Relaxed structures from a DFT study of Ge on Al's site in ScAl7N8 (Cm)

They can include metastable forms and reference structures, such as a clean host or a free molecule. Learned potentials proposed many of the starting structures, and made any amorphous part.

A periodic cell (Al27GeN32Sc4, charge +1), relaxed in r2SCAN:
64
Lattice="-5.0116 6.3218 5.4805 5.0116 6.3218 -5.4805 -5.0257 6.3218 -5.484" pbc="T T T"
Al 0.034 11.02 -8.234
N -0.641 9.486 -7.422
Al -2.516 9.461 -7.314
Ge -2.441 12.644 -7.309
N -0.532 12.644 -7.311
Al 0.021 6.323 -5.46
N 1.977 6.323 -5.469
Al -4.996 9.483 -5.46
N -3.041 9.483 -5.469
Sc -0.009 9.482 -5.486
N 2.062 9.48 -5.481
N -2.957 12.645 -5.494
Al -4.996 15.806 -5.461
N -3.041 15.806 -5.469
Al 2.555 7.913 -4.566
N -0.587 7.812 -4.495
Al -2.471 7.885 -4.543
N -5.609 7.992 -4.499
N -5.609 10.968 -4.497
Al -2.465 11.055 -4.53
N -0.59 11.157 -4.5
Al -2.466 14.234 -4.529
N -5.609 14.319 -4.498
N -5.609 17.297 -4.499
Al -4.977 7.947 -2.754
N -3.081 4.732 -2.724
Al -0.007 4.76 -2.735
N 1.931 4.767 -2.721
N -3.081 7.914 -2.725
Al -0.007 7.885 -2.733
N 1.932 7.878 -2.721
Al -4.996 11.048 -2.736
N -3.087 11.052 -2.734
Al 0.023 11.085 -2.735
Al -4.996 14.241 -2.736
N -3.087 14.238 -2.733
N -0.626 6.323 -1.932
N -5.654 9.481 -1.942
N -0.634 12.645 -1.942
Al -2.442 3.158 -1.828
N -0.523 3.163 -1.827
Al -2.508 6.323 -1.844
Al -7.529 9.507 -1.833
Al -2.443 9.488 -1.828
N -0.524 9.484 -1.828
Al -7.46 12.645 -1.834
N -5.544 12.645 -1.829
Al -2.516 12.645 -1.849
N -3.026 6.323 0.012
Sc -0.034 6.32 0.006
Sc -5.023 9.486 -0.006
N -2.952 9.488 -0.001
N -7.964 12.645 -0.009
Al -4.964 6.323 0.053
Al -2.465 4.722 0.945
Al -2.465 7.924 0.944
Al -7.483 11.083 0.939
Al -2.457 11.055 0.913
N -5.603 7.81 0.981
N -5.599 11.156 0.985
Al -4.989 7.883 2.746
N -3.08 4.752 2.752
N -3.081 7.893 2.752
Sc -5.009 6.322 5.469

A periodic cell (Al27GeN32Sc4, charge -1), relaxed in r2SCAN:
64
Lattice="-5.0116 6.3218 5.4805 5.0116 6.3218 -5.4805 -5.0257 6.3218 -5.484" pbc="T T T"
Sc -0.032 12.645 -10.938
Al 0.126 11.05 -8.205
N -0.642 9.511 -7.427
Ge -2.442 12.644 -7.391
Al -2.539 9.497 -7.336
Al -2.537 15.792 -7.335
Al 0.035 6.323 -5.476
N 1.989 6.322 -5.465
Al -4.983 9.468 -5.451
N -3.037 9.503 -5.488
Sc -0.007 9.515 -5.492
N 2.068 9.493 -5.489
N -3.079 12.644 -5.45
N -3.036 15.786 -5.488
Al -4.982 15.821 -5.45
N -0.593 7.817 -4.557
Al -2.456 7.91 -4.582
Al 2.53 7.926 -4.529
N -5.613 7.991 -4.46
N -5.577 10.936 -4.48
Al -2.489 11.098 -4.546
N -0.589 11.183 -4.486
Al -2.489 14.191 -4.546
N -5.577 14.353 -4.48
N -5.613 17.299 -4.46
N -2.98 4.613 -2.801
N 1.776 4.655 -2.791
Al -0.096 4.753 -2.754
Al -0.095 7.892 -2.754
N -2.98 8.032 -2.801
N 1.777 7.99 -2.791
Al -4.885 7.919 -2.725
Al -4.98 11.036 -2.73
N -3.077 11.072 -2.719
Al 0.034 11.086 -2.725
N -3.079 14.218 -2.72
Al -4.981 14.253 -2.73
N -0.746 6.323 -1.977
N -5.653 9.457 -1.946
N -0.619 12.645 -1.922
Al -2.423 3.126 -1.83
N -0.533 3.128 -1.803
N -4.71 6.324 -1.763
Al -2.722 6.323 -1.846
Al -2.421 9.519 -1.83
N -0.53 9.518 -1.802
Al -7.46 12.645 -1.828
N -5.544 12.644 -1.839
Al -2.502 12.645 -1.839
Sc -0.135 6.323 -0.033
Sc -5.017 9.452 -0.011
N -2.942 9.474 -0.009
N -7.983 12.645 -0.009
Al -4.823 6.323 0.082
N -2.868 6.323 0.153
Al -7.468 11.058 0.898
N -5.604 11.15 0.923
Al -2.419 4.701 0.982
N -5.601 7.784 0.994
Al -2.418 7.944 0.982
Al -2.481 11.041 0.951
N -3.069 4.754 2.773
Al -4.978 7.882 2.756
N -3.07 7.891 2.774

A periodic cell (Al27GeN32Sc4, charge -3), relaxed in r2SCAN:
64
Lattice="-5.0116 6.3218 5.4805 5.0116 6.3218 -5.4805 -5.0257 6.3218 -5.484" pbc="T T T"
Al 0.057 11.004 -8.096
Al -2.562 15.796 -7.371
N -0.53 9.381 -7.346
Al -2.44 9.611 -7.274
Ge -2.198 12.244 -7.207
N 2.136 9.523 -5.555
N 1.98 6.319 -5.478
Al -5.01 9.465 -5.462
N -3.089 9.469 -5.464
N -3.059 15.775 -5.494
Sc 4.946 6.292 -5.424
Sc 0.085 9.439 -5.376
Al -5.008 15.803 -5.418
N -3.094 12.642 -5.349
N -0.692 7.752 -4.567
Al -2.524 7.894 -4.579
Al -2.442 11.068 -4.609
Al -2.483 14.182 -4.551
Al 2.53 7.94 -4.519
N -5.617 7.985 -4.464
N -5.582 10.937 -4.478
N -5.585 14.331 -4.457
N -0.54 11.145 -4.433
N -5.647 17.269 -4.398
N 1.587 8.404 -3.06
N 1.688 4.516 -2.901
N -3.024 4.626 -2.807
Al -0.114 4.746 -2.778
Al -0.113 7.921 -2.776
N -3.026 8.022 -2.792
Al -4.961 7.892 -2.7
Al -4.97 11.018 -2.738
N -3.07 11.055 -2.731
Al 0.072 11.054 -2.681
Al -4.946 14.194 -2.72
N -3.052 14.199 -2.732
N -0.752 6.327 -1.989
Al -2.435 3.133 -1.864
N -5.663 9.459 -1.937
Al -2.488 12.628 -1.857
N -0.605 12.644 -1.909
N -0.557 3.128 -1.816
Al -2.735 6.327 -1.843
Al -2.454 9.508 -1.83
N -5.533 12.608 -1.832
Al -7.453 12.679 -1.806
N -4.72 6.333 -1.716
N -0.588 9.529 -1.741
Sc -0.109 6.319 -0.046
Sc -5.031 9.443 0.002
N -2.966 9.45 -0.018
N -8.043 12.629 -0.008
Al -4.995 12.626 0.009
Al -4.811 6.291 0.128
N -2.865 6.327 0.166
Al -2.517 11.026 0.949
Al -7.517 11.053 0.893
N -5.665 11.138 0.903
Al -2.418 4.698 0.999
N -5.588 7.772 1.015
Al -2.424 7.946 1.017
N -3.043 4.83 2.803
Al -4.941 7.895 2.782
N -3.035 7.925 2.816

A periodic cell (Al27GeN32Sc4, charge -2, atomic moments summing to 0.5 μB), relaxed in r2SCAN:
64
Lattice="-5.0116 6.3218 5.4805 5.0116 6.3218 -5.4805 -5.0257 6.3218 -5.484" pbc="T T T"
Al 0.124 11.047 -8.223
Ge -2.327 12.644 -7.673
N -0.642 9.517 -7.425
Al -2.539 9.504 -7.331
Al -2.537 15.787 -7.33
N -2.988 6.324 -5.485
Al 0.032 6.324 -5.482
Al -4.969 9.498 -5.462
N -3.028 9.511 -5.484
Sc -0.002 9.508 -5.485
N 2.07 9.485 -5.478
Al -4.968 15.793 -5.461
N -3.027 15.78 -5.484
Sc 4.971 6.324 -5.445
N -3.151 12.646 -5.242
N -0.608 7.812 -4.561
Al -2.468 7.913 -4.58
Al 2.562 7.888 -4.515
N -5.573 8.029 -4.491
N -5.598 10.933 -4.47
Al -2.495 11.11 -4.523
N -0.586 11.176 -4.479
Al -2.495 14.182 -4.522
N -5.599 14.358 -4.47
N -5.573 17.262 -4.492
N -2.982 4.618 -2.794
N 1.756 4.599 -2.824
Al -0.095 4.758 -2.756
Al -0.094 7.888 -2.756
N -2.981 8.03 -2.795
N 1.758 8.047 -2.822
Al -4.887 7.922 -2.742
Al -4.977 11.034 -2.734
N -3.079 11.047 -2.688
Al 0.032 11.082 -2.718
N -3.08 14.243 -2.687
Al -4.978 14.256 -2.734
N -0.747 6.323 -1.979
N -5.653 9.452 -1.943
Al -2.512 12.645 -1.854
N -0.624 12.646 -1.922
Al -2.424 3.137 -1.811
N -0.537 3.136 -1.803
N -4.719 6.324 -1.771
Al -2.722 6.324 -1.838
Al -2.423 9.511 -1.81
N -0.535 9.511 -1.804
Al -7.466 12.645 -1.821
N -5.552 12.645 -1.843
Sc -0.107 6.324 -0.012
Sc -5.013 9.46 -0.004
N -2.942 9.484 0.002
N -3.041 12.646 -0.022
Al -4.856 6.324 0.075
N -2.893 6.323 0.161
Al -7.48 11.057 0.901
N -5.62 11.157 0.92
Al -2.431 4.7 0.989
N -5.598 7.794 1.001
Al -2.431 7.947 0.988
Al -2.45 11.081 0.965
N -3.074 4.759 2.787
Al -4.981 7.887 2.762
N -3.075 7.887 2.787

A periodic cell (Al27GeN32Sc4, atomic moments summing to 0.7 μB), relaxed in r2SCAN:
64
Lattice="-5.0116 6.3218 5.4805 5.0116 6.3218 -5.4805 -5.0257 6.3218 -5.484" pbc="T T T"
Al 0.066 11.029 -8.214
N -0.628 9.483 -7.418
Ge -2.402 12.645 -7.393
Al -2.515 9.446 -7.323
N -0.324 12.644 -7.26
Al 0.032 6.323 -5.459
N 1.988 6.323 -5.462
Sc 4.998 6.323 -5.468
Al -4.987 9.481 -5.457
N -3.034 9.485 -5.471
Sc 0.001 9.488 -5.48
N 2.073 9.493 -5.493
N -2.956 12.645 -5.492
Al -4.987 15.808 -5.457
N -3.034 15.804 -5.472
Al -2.47 7.888 -4.552
N -0.599 7.809 -4.515
Al 2.551 7.931 -4.546
N -5.602 8.001 -4.479
N -5.589 10.967 -4.493
Al -2.459 11.073 -4.54
N -0.578 11.162 -4.486
Al -2.459 14.216 -4.541
N -5.588 14.322 -4.494
N -5.602 17.288 -4.479
N 1.861 4.623 -2.777
N 1.861 8.023 -2.776
N -3.047 4.713 -2.738
Al -0.019 4.736 -2.748
Al -4.945 7.938 -2.733
N -3.047 7.933 -2.737
Al -0.019 7.91 -2.748
Al -4.98 11.048 -2.735
N -3.074 11.055 -2.732
Al 0.038 11.086 -2.725
Al -4.98 14.241 -2.735
N -3.074 14.235 -2.732
N -0.628 6.323 -1.957
N -5.639 9.484 -1.938
N -0.624 12.645 -1.93
N -0.533 3.144 -1.814
Al -2.434 3.151 -1.828
Al -2.522 6.323 -1.845
Al -7.526 9.522 -1.843
Al -2.434 9.494 -1.828
N -0.532 9.502 -1.813
Al -7.45 12.645 -1.825
N -5.532 12.645 -1.827
Al -2.505 12.645 -1.844
N -2.97 6.323 0.037
Sc -0.021 6.323 -0.015
Sc -5.011 9.479 0.001
N -2.938 9.474 -0.013
N -7.978 12.645 -0.007
Al -4.911 6.323 0.072
Al -2.461 11.036 0.935
Al -7.482 11.08 0.928
Al -2.441 4.721 0.952
N -5.589 7.805 0.995
Al -2.441 7.924 0.952
N -5.611 11.158 0.965
N -3.065 4.777 2.756
Al -4.973 7.881 2.755
N -3.065 7.869 2.756

A periodic cell (Al27GeN32Sc4, charge +1), relaxed in r2SCAN:
64
Lattice="-5.0116 6.3218 5.4805 5.0116 6.3218 -5.4805 -5.0257 6.3218 -5.484" pbc="T T T"
Al 0.019 11.049 -8.216
N -0.637 9.487 -7.415
Al -2.522 9.48 -7.324
Al -2.444 12.642 -7.307
N -0.528 12.642 -7.306
Al -2.522 15.803 -7.324
Ge 0.029 6.322 -5.455
N 1.966 6.321 -5.464
Al -4.994 9.485 -5.461
N -3.038 9.482 -5.467
Sc -0.009 9.504 -5.488
N 2.06 9.484 -5.484
N -2.962 12.642 -5.487
Al -4.994 15.799 -5.461
N -3.038 15.802 -5.467
N -0.593 7.802 -4.496
Al -2.501 7.891 -4.538
Al 2.559 7.942 -4.524
N -5.605 7.99 -4.503
N -5.61 10.971 -4.491
Al -2.475 11.08 -4.541
N -0.592 11.156 -4.49
Al -2.475 14.204 -4.541
N -5.61 14.313 -4.492
N -5.605 17.295 -4.502
N -3.083 4.725 -2.729
Al 0.037 4.76 -2.711
N 1.936 4.754 -2.727
Al -4.992 7.914 -2.736
N -3.083 7.915 -2.729
Al 0.037 7.879 -2.711
N 1.937 7.886 -2.727
Al -4.983 11.016 -2.744
N -3.084 11.049 -2.724
Al 0.027 11.08 -2.733
N -3.084 14.236 -2.724
Al -4.982 14.268 -2.745
N -0.631 6.32 -1.944
N -5.648 9.475 -1.935
Al -2.502 12.642 -1.869
N -0.629 12.642 -1.928
Al -2.441 3.162 -1.829
N -0.524 3.163 -1.832
Al -2.517 6.32 -1.845
Al -2.442 9.479 -1.829
N -0.525 9.477 -1.832
Al -7.49 12.642 -1.833
N -5.547 12.642 -1.816
Al -4.985 6.32 0.026
N -3.031 6.321 0.012
Sc -0.008 6.32 -0.002
Sc -5.021 9.457 -0.007
N -2.953 9.479 -0.004
Sc -10.025 12.643 -0.005
N -7.956 12.642 -0.004
Al -2.467 4.731 0.944
Al -2.467 7.911 0.944
Al -7.513 11.071 0.943
N -5.603 7.804 0.991
Al -2.452 11.021 0.956
N -5.605 11.162 0.984
Al -4.985 7.882 2.748
N -3.075 4.754 2.757
N -3.075 7.886 2.757

A periodic cell (Al27GeN32Sc4, charge -1), relaxed in r2SCAN:
64
Lattice="-5.0116 6.3218 5.4805 5.0116 6.3218 -5.4805 -5.0257 6.3218 -5.484" pbc="T T T"
Al 0.062 11.013 -8.162
N -0.63 9.449 -7.387
Al -2.513 9.475 -7.319
Al -2.446 12.631 -7.316
N -0.538 12.625 -7.304
Al -2.518 15.796 -7.336
Ge 0.012 6.555 -5.483
Al -4.996 9.49 -5.49
N -3.081 9.511 -5.493
N 2.105 9.452 -5.482
Sc -5.009 12.63 -5.456
N -2.936 12.643 -5.484
N -2.999 15.801 -5.471
Sc 0.007 9.36 -5.447
Al -4.937 15.785 -5.437
Al 2.635 7.885 -4.554
Al -2.454 11.059 -4.553
Al -2.657 7.912 -4.504
N -5.511 8.035 -4.464
N -5.613 10.95 -4.526
N -0.572 11.121 -4.54
Al -2.446 14.209 -4.544
N -5.595 14.312 -4.508
N -5.482 17.208 -4.422
N -0.853 7.956 -4.286
Al -5.007 11.028 -2.77
Al 0.039 11.056 -2.775
N -3.048 4.724 -2.702
N 1.952 4.748 -2.736
Al 0.04 4.787 -2.742
Al -4.997 7.915 -2.695
Al 0 7.908 -2.674
N 1.929 7.874 -2.748
N -3.077 11.047 -2.73
Al -5 14.211 -2.733
N -3.071 14.212 -2.73
N -3.129 7.914 -2.642
N -0.541 12.646 -2.05
N -5.686 12.599 -2.012
N -0.518 3.164 -1.865
N -0.613 6.321 -1.9
N -5.654 9.485 -1.928
Al -7.548 12.63 -1.856
Al -2.415 12.627 -1.856
Al -2.429 3.14 -1.829
Al -2.501 6.322 -1.821
Al -2.436 9.485 -1.805
N -0.516 9.511 -1.772
Al -4.981 6.31 0.02
N -3.029 6.311 0.027
N -2.943 9.488 0.018
Sc -5.02 9.554 0
N -2.404 12.568 0.012
Sc -0.157 12.612 -0.014
N -8.039 12.659 -0.023
Al -2.462 4.707 0.935
N -5.579 7.837 0.942
Al -2.452 7.912 0.939
Al -7.525 11.124 0.93
Al -2.33 10.998 0.97
N -5.623 11.258 0.979
N -3.092 4.71 2.73
Al -4.957 7.901 2.7
N -3.074 7.912 2.733

A periodic cell (Al27GeN32Sc4, charge -3), relaxed in r2SCAN:
64
Lattice="-5.0116 6.3218 5.4805 5.0116 6.3218 -5.4805 -5.0257 6.3218 -5.484" pbc="T T T"
Al 0.027 11.033 -8.139
N -0.678 9.467 -7.423
Al -2.542 9.474 -7.339
Al -2.477 12.634 -7.297
N -0.573 12.627 -7.291
Al -2.547 15.808 -7.334
Sc -0.022 9.198 -5.46
N 2.088 9.425 -5.47
Al -4.996 9.454 -5.491
N -3.095 9.487 -5.526
N -2.966 12.639 -5.474
N -3.015 15.829 -5.466
Al -4.937 15.857 -5.441
Sc -5.053 12.62 -5.313
Al -2.419 11.023 -4.6
N -0.544 11.109 -4.607
Al -2.445 14.225 -4.567
N -5.598 14.416 -4.565
Al -2.612 7.907 -4.491
Al 2.628 7.894 -4.529
N -5.513 7.995 -4.464
N -5.617 10.857 -4.526
N -5.496 17.278 -4.414
N -0.907 8.178 -4.099
N -3.027 11.008 -2.805
Al -0.003 11.042 -2.823
Al -5.035 14.263 -2.787
N -3.088 4.729 -2.666
Al 0.01 4.793 -2.686
N 1.928 4.759 -2.738
Al -5.025 7.901 -2.687
N 1.92 7.87 -2.727
Al -4.989 11.03 -2.705
N -3.091 14.218 -2.747
N -3.168 7.885 -2.615
Al -0.001 7.915 -2.613
N -5.831 12.656 -2.472
N -0.579 12.651 -2.088
N -5.711 9.453 -1.962
Al -2.45 12.598 -1.893
Al -7.573 12.654 -1.932
Al -2.453 3.134 -1.812
N -0.552 3.144 -1.841
Al -2.495 6.322 -1.791
N -0.603 6.326 -1.802
Al -2.412 9.47 -1.836
N -0.504 9.559 -1.729
Ge -4.802 12.435 -0.374
Sc -5.002 9.692 -0.054
Sc -0.153 12.624 -0.057
N -8.024 12.67 -0.057
Al -4.98 6.323 0.02
N -2.917 9.496 0.004
N -2.455 12.611 0.01
N -3.018 6.31 0.052
N -5.588 7.87 0.9
Al -2.446 7.933 0.937
Al -2.46 4.68 0.954
Al -2.353 11.015 0.957
Al -7.535 11.141 0.956
N -5.703 11.216 1.118
N -3.143 4.7 2.724
Al -5.008 7.922 2.659
N -3.143 7.948 2.704

A periodic cell (Al27GeN32Sc4, charge -2, atomic moments summing to 0.5 μB), relaxed in r2SCAN:
64
Lattice="-5.0116 6.3218 5.4805 5.0116 6.3218 -5.4805 -5.0257 6.3218 -5.484" pbc="T T T"
Al 0.026 11.027 -8.157
N -0.668 9.459 -7.418
Al -2.538 9.477 -7.337
Al -2.463 12.642 -7.316
N -0.556 12.635 -7.304
Al -2.54 15.804 -7.333
N 2.614 6.31 -5.458
Sc -0.018 9.302 -5.467
N 2.083 9.442 -5.473
Al -4.986 9.478 -5.48
N -3.072 9.498 -5.503
N -2.948 12.644 -5.487
Al -4.969 15.811 -5.462
N -3.047 15.801 -5.482
Sc -5.024 12.632 -5.416
Al -2.445 11.052 -4.575
N -0.569 11.114 -4.571
Al -2.45 14.225 -4.563
Al -2.592 7.889 -4.516
Al 2.647 7.915 -4.526
N -5.504 8.038 -4.451
N -5.62 10.923 -4.533
N -5.614 14.352 -4.545
N -5.496 17.242 -4.433
N -0.803 7.954 -4.281
Al -5.011 11.032 -2.754
N -3.066 11.045 -2.763
Al 0.016 11.052 -2.801
Al -5.029 14.244 -2.777
N -3.099 4.728 -2.667
Al 0.002 4.774 -2.708
N 1.926 4.76 -2.743
Al -4.999 7.921 -2.689
N -3.125 7.909 -2.651
Al -0.001 7.895 -2.679
N 1.924 7.879 -2.736
N -3.09 14.223 -2.744
N -5.776 12.64 -2.224
N -0.564 12.647 -2.071
N -0.617 6.322 -1.861
N -5.688 9.482 -1.947
Al -7.585 12.645 -1.892
Al -2.437 12.631 -1.865
Al -2.449 3.142 -1.818
N -0.54 3.144 -1.829
Al -2.505 6.323 -1.81
Al -2.438 9.49 -1.82
N -0.527 9.52 -1.789
Ge -4.9 12.542 -0.249
Al -4.991 6.322 0.018
N -3.036 6.316 0.035
N -2.923 9.503 0.008
Sc -5.014 9.652 -0.022
Sc -0.162 12.637 -0.031
N -8.044 12.654 -0.041
Al -2.471 4.7 0.936
N -5.588 7.86 0.913
Al -2.467 7.929 0.931
Al -2.351 11.029 0.954
Al -7.585 11.107 0.952
N -5.754 11.159 1.107
N -3.122 4.707 2.72
Al -4.994 7.914 2.676
N -3.121 7.933 2.713

A periodic cell (Al27GeN32Sc4, atomic moments summing to 0.7 μB), relaxed in r2SCAN:
64
Lattice="-5.0116 6.3218 5.4805 5.0116 6.3218 -5.4805 -5.0257 6.3218 -5.484" pbc="T T T"
Al 0.011 11.049 -8.194
N -0.646 9.484 -7.414
Al -2.526 9.475 -7.324
Al -2.449 12.644 -7.305
N -0.537 12.649 -7.302
Al -2.526 15.805 -7.321
Sc 4.943 6.33 -5.486
Sc -0.018 9.437 -5.484
N -3.015 9.464 -5.46
N 2.052 9.475 -5.467
Sc -5.029 12.644 -5.455
N -2.955 12.638 -5.481
Al -5.001 15.799 -5.484
N -3.064 15.79 -5.476
N 2.184 6.352 -5.449
Al -4.968 9.48 -5.436
N -0.573 7.693 -4.528
Al -2.486 7.843 -4.548
Al 2.599 7.948 -4.508
N -5.565 8.016 -4.462
N -5.606 10.959 -4.493
Al -2.465 11.071 -4.543
N -0.585 11.134 -4.517
Al -2.467 14.212 -4.547
N -5.621 14.336 -4.518
N -5.574 17.276 -4.486
Al 0.028 11.068 -2.757
Al -4.999 14.274 -2.771
N -3.112 4.722 -2.682
Al 0.018 4.736 -2.659
N 1.93 4.753 -2.722
Al 0.035 7.849 -2.737
Al -4.975 7.925 -2.71
N -3.064 7.907 -2.722
N 1.937 7.886 -2.722
Al -4.996 11.046 -2.729
N -3.081 11.052 -2.731
N -3.085 14.237 -2.729
N -0.61 12.636 -1.977
N -5.634 12.688 -1.963
N -0.626 6.318 -1.905
N -5.657 9.486 -1.932
N -0.527 9.467 -1.859
Al -7.523 12.647 -1.853
Al -2.482 12.644 -1.865
N -0.528 3.135 -1.782
Al -2.447 3.154 -1.809
Al -2.512 6.314 -1.824
Al -2.443 9.484 -1.828
Al -4.989 6.325 0.027
N -3.037 6.321 0.026
N -2.939 9.492 0
Sc -5.022 9.552 0.005
Ge -4.952 12.46 -0.031
N -8.009 12.619 -0.016
Al -2.464 4.724 0.943
Al -2.474 7.921 0.941
N -5.597 7.828 0.964
Al -2.424 11.035 0.957
Al -7.584 11.055 0.971
N -5.738 11.078 1.144
N -3.088 4.74 2.745
Al -4.994 7.892 2.73
N -3.1 7.905 2.744

A periodic cell (Al27GeN32Sc4, charge -5), relaxed in r2SCAN:
64
Lattice="-5.0116 6.3218 5.4805 5.0116 6.3218 -5.4805 -5.0257 6.3218 -5.484" pbc="T T T"
Al 0.035 11.058 -8.156
N -0.672 9.511 -7.47
Al -2.51 9.449 -7.318
Al -2.461 12.634 -7.253
N -0.554 12.633 -7.273
Sc -0.032 9.129 -5.518
Al -4.92 9.36 -5.48
N -3.009 9.433 -5.481
N -3.005 15.834 -5.48
Al -4.917 15.906 -5.477
N -3.149 6.314 -5.387
N 2.554 6.31 -5.376
N 2.056 9.406 -5.443
N -2.943 12.632 -5.432
Sc -5.058 12.631 -5.177
N -5.608 10.755 -4.622
Al -2.394 11.018 -4.572
N -0.524 11.07 -4.607
Al -2.394 14.246 -4.572
N -5.607 14.51 -4.621
Al -2.52 7.818 -4.467
Al 2.642 7.895 -4.474
N -5.507 7.98 -4.422
N -5.509 17.286 -4.421
N -0.755 7.948 -4.154
N -5.776 12.635 -2.996
Al -4.991 10.966 -2.828
N -3.043 10.973 -2.799
Al 0.008 11.064 -2.816
Al -4.992 14.302 -2.829
N -3.044 14.292 -2.799
N 1.941 4.751 -2.663
Al -4.977 7.886 -2.675
N 1.94 7.872 -2.666
N -3.099 4.735 -2.597
Al 0.026 4.746 -2.58
N -3.101 7.885 -2.595
Al 0.025 7.876 -2.578
N -0.687 12.633 -2.113
N -5.683 9.434 -1.991
Al -2.423 3.134 -1.788
N -0.514 3.065 -1.772
Al -2.453 6.311 -1.753
Al -7.52 9.495 -1.838
Al -2.421 9.486 -1.789
N -0.512 9.558 -1.768
Al -7.388 12.632 -1.843
Al -2.644 12.633 -1.797
N -0.574 6.31 -1.722
Ge -5.17 12.628 -0.862
Sc -0.215 12.633 -0.08
Al -4.958 6.311 0.029
N -2.955 9.538 0.036
Sc -5.043 9.814 -0.039
N -3.007 6.311 0.076
N -5.535 7.875 0.874
Al -2.436 4.674 0.969
Al -2.436 7.948 0.967
Al -2.371 11.048 1.009
Al -7.53 11.131 1.012
N -5.761 11.008 1.32
Al -5.002 7.879 2.665
N -3.114 4.716 2.756
N -3.113 7.906 2.755

A periodic cell (Al27GeN32Sc4, charge -4, atomic moments summing to 0.6 μB), relaxed in r2SCAN:
64
Lattice="-5.0116 6.3218 5.4805 5.0116 6.3218 -5.4805 -5.0257 6.3218 -5.484" pbc="T T T"
Al 0.022 11.05 -8.143
N -0.682 9.498 -7.449
Al -2.525 9.464 -7.324
Al -2.467 12.633 -7.259
N -0.56 12.633 -7.272
Al -2.524 15.803 -7.324
Sc -0.016 9.162 -5.498
Al -4.938 9.384 -5.467
N -3.026 9.44 -5.486
N 2.075 9.41 -5.452
N -3.025 15.827 -5.485
Al -4.937 15.883 -5.466
N 2.535 6.311 -5.421
N -2.961 12.633 -5.441
Sc -5.067 12.632 -5.195
N -5.607 10.783 -4.576
Al -2.406 11.022 -4.582
N -0.536 11.08 -4.601
Al -2.407 14.244 -4.582
N -5.606 14.483 -4.577
Al -2.525 7.836 -4.482
Al 2.643 7.894 -4.489
N -5.499 7.967 -4.425
N -5.499 17.299 -4.424
N -0.766 7.957 -4.164
Al -4.992 10.978 -2.783
N -3.039 10.988 -2.797
Al 0 11.046 -2.817
N -5.828 12.634 -2.802
Al -4.993 14.289 -2.785
N -3.04 14.278 -2.797
N 1.937 4.758 -2.686
Al -4.989 7.893 -2.663
N 1.937 7.865 -2.686
N -3.111 4.74 -2.617
Al 0.02 4.748 -2.588
N -3.112 7.883 -2.616
Al 0.02 7.874 -2.587
N -0.641 12.633 -2.1
N -5.693 9.446 -1.969
Al -7.49 12.633 -1.921
Al -2.55 12.633 -1.852
Al -2.426 3.141 -1.799
N -0.52 3.078 -1.765
Al -2.462 6.311 -1.763
Al -2.425 9.481 -1.799
N -0.519 9.544 -1.763
N -0.577 6.311 -1.723
Ge -4.972 12.632 -0.744
Sc -0.173 12.632 -0.074
Al -4.96 6.312 0.031
N -2.937 9.534 0.028
Sc -5.027 9.782 -0.018
N -8.05 12.633 -0.029
N -3.003 6.312 0.074
N -5.548 7.865 0.88
Al -2.444 4.667 0.959
Al -2.444 7.955 0.959
Al -2.369 11.049 0.992
Al -7.535 11.11 0.998
N -5.774 10.993 1.313
N -3.131 4.693 2.737
Al -5.012 7.898 2.663
N -3.131 7.929 2.737

A periodic cell (Al27GeN32Sc4, charge +1), relaxed in r2SCAN:
64
Lattice="-5.0116 6.3218 5.4805 5.0116 6.3218 -5.4805 -5.0257 6.3218 -5.484" pbc="T T T"
Al 0.024 11.014 -8.226
N -0.643 9.48 -7.411
Al -2.526 9.473 -7.322
Al -2.486 12.633 -7.302
N -0.542 12.645 -7.306
Al -2.559 15.797 -7.318
N 1.981 6.313 -5.461
Al -4.986 9.496 -5.465
N -3.043 9.472 -5.459
Sc -0.008 9.477 -5.479
N 2.066 9.472 -5.477
N -2.96 12.636 -5.479
Al -4.993 15.793 -5.451
N -3.038 15.798 -5.462
Al 0.026 6.313 -5.447
Al -2.458 7.877 -4.565
N -0.588 7.804 -4.485
Al 2.514 7.906 -4.534
N -5.615 7.991 -4.481
N -5.608 10.96 -4.488
Al -2.472 11.071 -4.535
N -0.591 11.15 -4.497
Al -2.477 14.202 -4.53
N -5.61 14.312 -4.487
N -5.609 17.288 -4.497
N -3.088 4.72 -2.719
N 1.932 4.747 -2.718
Al 0.023 4.752 -2.726
Ge -4.986 7.918 -2.727
N -3.083 7.907 -2.723
Al 0.028 7.874 -2.728
N 1.937 7.879 -2.72
N -3.086 11.037 -2.722
Al -4.986 11.06 -2.74
Al 0.025 11.074 -2.736
Al -4.996 14.236 -2.727
N -3.089 14.23 -2.721
N -0.632 6.318 -1.931
N -5.659 9.472 -1.941
N -0.636 12.633 -1.939
Al -2.444 3.147 -1.823
N -0.526 3.149 -1.815
Al -2.502 6.289 -1.823
Al -2.428 9.501 -1.807
N -0.523 9.472 -1.823
Al -7.464 12.636 -1.826
N -5.546 12.631 -1.815
Al -2.52 12.638 -1.841
N -3.034 6.316 0.02
Sc -0.009 6.321 0.01
Sc -5.025 9.482 0.024
N -2.957 9.475 0.003
N -7.977 12.634 0.001
Sc -0.008 12.623 -0.015
Al -4.978 6.32 0.057
Al -2.465 4.716 0.95
Al -7.487 11.071 0.949
N -5.603 7.808 0.991
Al -2.465 7.912 0.955
Al -2.469 11.041 0.951
N -5.605 11.15 0.995
N -3.077 4.746 2.76
Al -4.985 7.875 2.752
N -3.079 7.879 2.763
